Relaxed surfaces of ThZrC2 (R-3m)

Miller indices refer to the conventional cell with roughly a = 3.6 Å, c = 17.6 Å. A slab's termination, or an adsorbate's site, needn't be the most stable one. Unless it was free, the lattice is the bulk crystal's, which may come from another functional.

A (10-14) slab (12 C, 6 Th and 6 Zr atoms), relaxed in r2SCAN:
24
Lattice="3.5472 0 0 0 7.1848 0 0 0 28.4079" pbc="T T F"
Th 1.774 1.883 7.802
C 0 3.796 7.977
Zr 1.774 5.551 8.131
C 0 7.179 8.08
C 1.774 5.609 10.335
Zr 0 0.122 10.39
C 1.774 1.771 10.37
Th 0 3.633 10.441
C 0 0.185 12.852
Th 1.774 5.451 12.932
Zr 1.774 1.843 12.97
C 0 3.517 13.051
C 1.774 1.916 15.357
Zr 0 3.59 15.438
Th 0 7.167 15.476
C 1.774 5.249 15.556
Th 1.774 1.8 17.967
C 0 3.662 18.038
Zr 1.774 5.311 18.018
C 0 7.01 18.073
C 1.774 5.439 20.328
Zr 0 7.068 20.277
C 1.774 1.638 20.431
Th 0 3.551 20.606
